Relaxed point defects in Er8Cu3Os5 (Pmm2)

Each is one defect in a periodic cell, named by the atoms that it adds and removes. Nearby atoms may have rearranged, and its site needn't be the most stable one. Unless it was free, the lattice is the bulk crystal's, which may come from another functional.

One Os vacancy (Cu9Er24Os14), relaxed in r2SCAN:
47
Lattice="-8.3153 -4.1987 0 0 -4.1987 -10.0348 8.3153 -4.1987 10.0348" pbc="T T T"
Er 0.038 -4.161 -8.525
Er -2.11 -6.154 -6.443
Er -6.173 -6.146 -6.447
Cu 0.055 -4.177 -5.619
Cu -0.009 -6.293 -4.396
Cu -0.007 -2.091 -4.396
Cu -4.16 -6.394 -4.326
Cu 4.142 -6.2 -4.331
Er -2.166 -8.4 -3.577
Er 2.116 -8.402 -3.599
Er -2.13 -4.188 -3.592
Er 2.139 -4.2 -3.566
Er 0.01 -10.494 -1.499
Er -0.018 -6.298 -1.5
Er -0.003 -2.097 -1.476
Er -4.175 -6.307 -1.437
Er 4.152 -6.287 -1.435
Os -2.066 -8.391 -0.59
Os 2.073 -8.401 -0.577
Os 6.272 -8.407 -0.551
Os 2.019 -4.19 -0.562
Os -6.219 -4.199 -0.544
Os -2.103 -4.192 -0.542
Os 2.032 -6.301 0.534
Os 6.274 -6.292 0.53
Os 2.071 -10.491 0.572
Os -2.081 -6.304 0.564
Os -2.051 -2.099 0.597
Os 2.051 -2.099 0.586
Er -0.004 -8.397 1.469
Er 4.166 -8.409 1.492
Er -4.16 -4.207 1.487
Er -0.046 -4.24 1.51
Er 4.141 -4.181 1.488
Er -2.144 -6.455 3.583
Er 2.236 -6.304 3.573
Er 6.077 -6.284 3.575
Er 2.098 -2.244 3.584
Cu 0.003 -8.399 4.393
Os 4.163 -8.443 4.365
Cu -0.073 -4.213 4.414
Os 4.151 -4.146 4.363
Cu 0.009 -6.302 5.628
Cu 4.157 -6.293 5.754
Er 2.129 -8.392 6.447
Er 6.192 -4.201 6.451
Er 4.17 -6.292 8.623
